Relaxed structures from a DFT study of TiCl4 adsorbed on bare Pd(111)

They can include metastable forms and reference structures, such as a clean host or a free molecule. Learned potentials proposed many of the starting structures, and made any amorphous part.

A slab (Cl4Pd64Ti), relaxed in r2SCAN+rVV10 with the first 32 atoms held:
69
Lattice="11.0037 0 0 -5.5019 9.5295 0 0 0 28" pbc="T T F"
Pd 0 1.589 5
Pd 2.751 1.589 5
Pd 5.503 1.589 5
Pd 8.254 1.589 5
Pd -1.375 3.971 5
Pd 1.375 3.971 5
Pd 4.127 3.971 5
Pd 6.878 3.971 5
Pd -2.751 6.354 5
Pd 0 6.354 5
Pd 2.751 6.354 5
Pd 5.503 6.354 5
Pd -4.127 8.736 5
Pd -1.375 8.736 5
Pd 1.375 8.736 5
Pd 4.127 8.736 5
Pd 1.375 0.794 7.246
Pd 4.127 0.794 7.246
Pd 6.878 0.794 7.246
Pd 9.629 0.794 7.246
Pd 0 3.177 7.246
Pd 2.751 3.177 7.246
Pd 5.503 3.177 7.246
Pd 8.254 3.177 7.246
Pd -1.375 5.559 7.246
Pd 1.375 5.559 7.246
Pd 4.127 5.559 7.246
Pd 6.878 5.559 7.246
Pd -2.751 7.942 7.246
Pd 0 7.942 7.246
Pd 2.751 7.942 7.246
Pd 5.503 7.942 7.246
Pd 8.271 0.011 9.496
Pd -1.377 2.392 9.455
Pd 1.421 2.392 9.485
Pd 4.146 2.368 9.492
Pd 6.908 2.368 9.521
Pd -2.74 4.771 9.473
Pd 0.017 4.763 9.483
Pd 2.751 4.754 9.514
Pd 5.515 4.757 9.467
Pd 4.133 7.142 9.47
Pd -4.111 7.154 9.489
Pd -1.362 7.153 9.475
Pd 1.389 7.151 9.469
Pd -5.484 9.508 9.461
Pd -2.755 9.527 9.527
Pd 0.009 9.527 9.473
Pd -0.007 1.605 11.605
Pd 5.557 1.589 11.74
Pd -1.368 4.008 11.724
Pd 4.185 3.979 11.734
Pd 6.909 3.98 11.742
Pd 5.527 6.328 11.722
Pd -2.72 6.353 11.732
Pd 0.024 6.379 11.724
Pd 2.784 6.362 11.73
Pd -1.326 8.728 11.74
Pd 1.402 8.732 11.727
Pd 4.132 8.7 11.724
Pd 2.805 1.596 11.821
Pd 1.408 4.019 11.817
Pd -4.104 8.709 11.822
Pd 8.306 1.596 11.854
Ti 0.742 1.451 13.741
Cl 9.338 1.452 14.112
Cl 3.061 1.498 14.229
Cl 0.703 3.787 14.16
Cl -4.768 8.68 14.21

A slab (Cl4Pd64Ti), relaxed in r2SCAN+rVV10 with the first 32 atoms held:
69
Lattice="11.0037 0 0 -5.5019 9.5295 0 0 0 28" pbc="T T F"
Pd 0 1.589 5
Pd 2.751 1.589 5
Pd 5.503 1.589 5
Pd 8.254 1.589 5
Pd -1.375 3.971 5
Pd 1.375 3.971 5
Pd 4.127 3.971 5
Pd 6.878 3.971 5
Pd -2.751 6.354 5
Pd 0 6.354 5
Pd 2.751 6.354 5
Pd 5.503 6.354 5
Pd -4.127 8.736 5
Pd -1.375 8.736 5
Pd 1.375 8.736 5
Pd 4.127 8.736 5
Pd 1.375 0.794 7.246
Pd 4.127 0.794 7.246
Pd 6.878 0.794 7.246
Pd 9.629 0.794 7.246
Pd 0 3.177 7.246
Pd 2.751 3.177 7.246
Pd 5.503 3.177 7.246
Pd 8.254 3.177 7.246
Pd -1.375 5.559 7.246
Pd 1.375 5.559 7.246
Pd 4.127 5.559 7.246
Pd 6.878 5.559 7.246
Pd -2.751 7.942 7.246
Pd 0 7.942 7.246
Pd 2.751 7.942 7.246
Pd 5.503 7.942 7.246
Pd 0.009 0.002 9.469
Pd 2.759 0.011 9.492
Pd 1.383 2.405 9.52
Pd 4.134 2.38 9.475
Pd 6.876 2.378 9.472
Pd 9.626 2.376 9.47
Pd 0.002 4.746 9.456
Pd -2.747 4.771 9.481
Pd 2.742 4.761 9.493
Pd 5.5 4.762 9.472
Pd -4.111 7.14 9.513
Pd 4.139 7.143 9.47
Pd -1.398 7.168 9.486
Pd 1.395 7.158 9.46
Pd 0.011 9.511 9.528
Pd 2.748 9.524 9.492
Pd 0.009 6.326 11.608
Pd -0.001 1.577 11.736
Pd 2.742 1.608 11.739
Pd 5.505 1.612 11.735
Pd 8.262 1.587 11.728
Pd -1.392 3.929 11.718
Pd 6.864 3.949 11.722
Pd 4.129 3.972 11.73
Pd 2.796 6.35 11.725
Pd 5.499 6.348 11.738
Pd -4.141 8.747 11.741
Pd 4.157 8.738 11.728
Pd -2.787 6.327 11.822
Pd 1.413 8.743 11.819
Pd -1.388 8.755 11.818
Pd 1.355 3.989 11.855
Ti -0.318 7.019 13.744
Cl 0.922 4.943 14.102
Cl -2.294 5.811 14.192
Cl 1.671 8.177 14.216
Cl -1.517 9.011 14.221

A slab (Cl4Pd64Ti), relaxed in r2SCAN+rVV10 with the first 32 atoms held:
69
Lattice="11.0037 0 0 -5.5019 9.5295 0 0 0 28" pbc="T T F"
Pd 0 1.589 5
Pd 2.751 1.589 5
Pd 5.503 1.589 5
Pd 8.254 1.589 5
Pd -1.375 3.971 5
Pd 1.375 3.971 5
Pd 4.127 3.971 5
Pd 6.878 3.971 5
Pd -2.751 6.354 5
Pd 0 6.354 5
Pd 2.751 6.354 5
Pd 5.503 6.354 5
Pd -4.127 8.736 5
Pd -1.375 8.736 5
Pd 1.375 8.736 5
Pd 4.127 8.736 5
Pd 1.375 0.794 7.246
Pd 4.127 0.794 7.246
Pd 6.878 0.794 7.246
Pd 9.629 0.794 7.246
Pd 0 3.177 7.246
Pd 2.751 3.177 7.246
Pd 5.503 3.177 7.246
Pd 8.254 3.177 7.246
Pd -1.375 5.559 7.246
Pd 1.375 5.559 7.246
Pd 4.127 5.559 7.246
Pd 6.878 5.559 7.246
Pd -2.751 7.942 7.246
Pd 0 7.942 7.246
Pd 2.751 7.942 7.246
Pd 5.503 7.942 7.246
Pd 0.01 0.006 9.514
Pd 1.39 2.339 9.485
Pd -1.365 2.369 9.483
Pd 4.127 2.387 9.527
Pd 6.88 2.369 9.475
Pd 5.504 4.749 9.489
Pd -0.009 4.762 9.455
Pd 2.778 4.76 9.46
Pd 8.252 4.753 9.473
Pd -4.113 7.141 9.467
Pd -1.348 7.129 9.521
Pd 1.375 7.126 9.496
Pd 4.135 7.145 9.47
Pd -2.728 9.521 9.492
Pd 0.007 9.524 9.473
Pd 2.755 9.516 9.469
Pd 1.357 3.969 11.605
Pd 5.533 1.55 11.74
Pd 8.242 1.555 11.724
Pd -1.404 3.946 11.724
Pd 6.893 3.944 11.732
Pd -2.742 6.322 11.742
Pd 5.536 6.343 11.722
Pd 2.785 6.367 11.723
Pd -4.104 8.681 11.735
Pd -1.348 8.688 11.74
Pd 1.393 8.715 11.727
Pd 4.136 8.702 11.73
Pd -0.025 1.537 11.816
Pd 2.771 1.538 11.821
Pd 4.161 3.965 11.822
Pd 0.021 6.305 11.853
Ti 1.857 3.397 13.741
Cl 0.656 5.484 14.112
Cl 2.97 1.363 14.23
Cl -0.188 2.268 14.158
Cl 3.848 4.551 14.208

A slab (Cl4Pd64Ti), relaxed in rev-vdW-DF2 with the first 32 atoms held:
69
Lattice="11.0752 0 0 -5.5376 9.5914 0 0 0 28.182" pbc="T T F"
Pd 0 1.599 5.033
Pd 2.769 1.599 5.033
Pd 5.539 1.599 5.033
Pd 8.308 1.599 5.033
Pd -1.384 3.997 5.033
Pd 1.384 3.997 5.033
Pd 4.154 3.997 5.033
Pd 6.923 3.997 5.033
Pd -2.769 6.395 5.033
Pd 0 6.395 5.033
Pd 2.769 6.395 5.033
Pd 5.539 6.395 5.033
Pd -4.154 8.793 5.033
Pd -1.384 8.793 5.033
Pd 1.384 8.793 5.033
Pd 4.154 8.793 5.033
Pd 1.384 0.799 7.293
Pd 4.154 0.799 7.293
Pd 6.923 0.799 7.293
Pd 9.692 0.799 7.293
Pd 0 3.198 7.293
Pd 2.769 3.198 7.293
Pd 5.539 3.198 7.293
Pd 8.308 3.198 7.293
Pd -1.384 5.595 7.293
Pd 1.384 5.595 7.293
Pd 4.154 5.595 7.293
Pd 6.923 5.595 7.293
Pd -2.769 7.994 7.293
Pd 0 7.994 7.293
Pd 2.769 7.994 7.293
Pd 5.539 7.994 7.293
Pd 5.54 -0.001 9.533
Pd -1.377 2.387 9.545
Pd 1.393 2.36 9.546
Pd 6.921 2.389 9.534
Pd -0.013 4.797 9.512
Pd 2.793 4.796 9.52
Pd 8.301 4.789 9.532
Pd -4.143 7.191 9.528
Pd 4.159 7.196 9.529
Pd 2.769 9.582 9.53
Pd 0.005 0.01 9.573
Pd 4.148 2.407 9.586
Pd 5.534 4.784 9.551
Pd -1.361 7.179 9.579
Pd 1.379 7.177 9.556
Pd -2.751 9.588 9.55
Pd 1.364 4.004 11.676
Pd 5.562 1.571 11.809
Pd 8.29 1.575 11.796
Pd -1.417 3.98 11.789
Pd 6.931 3.98 11.804
Pd -2.766 6.372 11.812
Pd 2.797 6.415 11.791
Pd 5.564 6.395 11.793
Pd -4.139 8.75 11.803
Pd -1.362 8.753 11.808
Pd 1.394 8.78 11.799
Pd 4.155 8.771 11.803
Pd -0.029 1.562 11.897
Pd 2.784 1.559 11.896
Pd 4.179 4.003 11.901
Pd 0.018 6.349 11.93
Ti 1.86 3.388 13.83
Cl 0.642 5.482 14.196
Cl 2.992 1.361 14.318
Cl -0.173 2.253 14.271
Cl 3.84 4.556 14.312

A slab (Cl4Pd64Ti), relaxed in vdW-DF2 with the first 32 atoms held:
69
Lattice="11.5682 0 0 -5.7841 10.0183 0 0 0 29.4364" pbc="T T F"
Pd 0 1.671 5.257
Pd 2.892 1.671 5.257
Pd 5.785 1.671 5.257
Pd 8.677 1.671 5.257
Pd -1.446 4.175 5.257
Pd 1.445 4.175 5.257
Pd 4.339 4.175 5.257
Pd 7.231 4.175 5.257
Pd -2.892 6.68 5.257
Pd 0 6.68 5.257
Pd 2.892 6.68 5.257
Pd 5.785 6.68 5.257
Pd -4.339 9.184 5.257
Pd -1.446 9.184 5.257
Pd 1.445 9.184 5.257
Pd 4.339 9.184 5.257
Pd 1.445 0.835 7.618
Pd 4.339 0.835 7.618
Pd 7.231 0.835 7.618
Pd 10.123 0.835 7.618
Pd 0 3.34 7.618
Pd 2.892 3.34 7.618
Pd 5.785 3.34 7.618
Pd 8.677 3.34 7.618
Pd -1.446 5.844 7.618
Pd 1.445 5.844 7.618
Pd 4.339 5.844 7.618
Pd 7.231 5.844 7.618
Pd -2.892 8.349 7.618
Pd 0 8.349 7.618
Pd 2.892 8.349 7.618
Pd 5.785 8.349 7.618
Pd 7.23 2.495 9.947
Pd -4.331 7.51 9.943
Pd 4.341 7.506 9.947
Pd 2.896 10.008 9.949
Pd 0.009 0.016 9.985
Pd 2.903 0.006 9.969
Pd -1.436 2.499 9.957
Pd 1.464 2.49 10.017
Pd 4.333 2.507 10.007
Pd -2.882 4.998 9.951
Pd 0.017 4.991 9.982
Pd 2.888 4.992 9.977
Pd 5.779 4.992 9.958
Pd -1.437 7.503 9.953
Pd 1.449 7.499 9.958
Pd 0.003 10.012 9.952
Pd 5.823 1.625 12.321
Pd 8.656 1.64 12.303
Pd -1.458 4.178 12.326
Pd 7.258 4.156 12.312
Pd -2.868 6.65 12.325
Pd 0.002 6.662 12.345
Pd 2.882 6.678 12.313
Pd 5.823 6.675 12.295
Pd -4.321 9.122 12.312
Pd -1.418 9.129 12.319
Pd 4.336 9.133 12.311
Pd 1.456 9.154 12.323
Pd -0.035 1.614 12.363
Pd 2.932 1.592 12.423
Pd 4.383 4.165 12.357
Pd 1.436 4.18 12.46
Ti 1.878 3.475 14.733
Cl -0.227 2.204 14.78
Cl 4.02 4.667 14.78
Cl 3.036 1.46 15.086
Cl 1.051 4.891 16.276
